Crystal record: CsKVF2Br4 (I-4m2)

This crystal was modelled from Rb2VF2Br4 (I4/mmm; itself a constructed crystal) by replacing 50% of the Rb by Cs in an ordered pattern, then replacing Rb by K.

The geometry is from HSE06 (VASP, 520 eV cutoff) under symmetry constraints. Values from r2SCAN (VASP) and the machine-learned potential SevenNet-0 follow a separate relaxation.

Computing times, on virtual CPUs of a shared Intel Xeon server
Method | k-points | One run
HSE06 (VASP) | 2×2×2 | 5.8 min on 8 CPUs
r2SCAN (VASP) | 5×5×5 | 5.4 min on 16 CPUs
MS2 (VASP) | 5×5×5 | 19 min on 6 CPUs
SevenNet-0 | n/a | under 1 s on 1 CPU
One run is the wall time to compute the 9-atom cell from scratch, at fixed geometry with those k-points, plus any analysis of its bands, orbitals and charges, which differs between methods. Semilocal runs correct the energies, forces and stresses of HSE06 (VASP) for a coarse k-mesh, and a single run's time leaves them out.

A machine-learned potential finds that this structure, once disturbed, distorts and gains at least 7 meV per atom. The formation energy's elemental references include the Br2 molecule. The HSE06 k-mesh is coarse, which can put its gap about 0.05 eV off. The spins were started parallel, and another order may lie lower.

Band gap (eV): HSE06 gives 2.58, r2SCAN gives 1.17
Formation energy (eV/atom): HSE06 gives −2.071, r2SCAN gives −2.151
Spin moment per atom (μB): HSE06 gives 0.11, r2SCAN gives 0.11
Volume per atom (Å³): HSE06 gives 31.97, r2SCAN gives 30.62, SevenNet-0 gives 31.99

In HSE06 the conduction edge is mainly V d. PBEsol in the program VASP disagrees on the band gap, giving 0.48 eV. PBEsol+DMFT in the program w2dynamics has no result, as its self-consistent loop didn't settle.

At 0 K, SevenNet-0 finds it unstable, with imaginary vibration at the zone centre (down to 27i cm⁻¹).

data_CsKVF2Br4
_symmetry_space_group_name_H-M 'I-4m2'
_symmetry_Int_Tables_number 119
_cell_length_a 7.703
_cell_length_b 7.703
_cell_length_c 9.699
_cell_angle_alpha 90
_cell_angle_beta 90
_cell_angle_gamma 90
loop_
_atom_site_label
_atom_site_fract_x
_atom_site_fract_y
_atom_site_fract_z
F1 0 0 0.1816
V1 0 0 0
Br1 0.2315 0.2315 0
Cs1 0 0.5 0.25
K1 0.5 0 0.25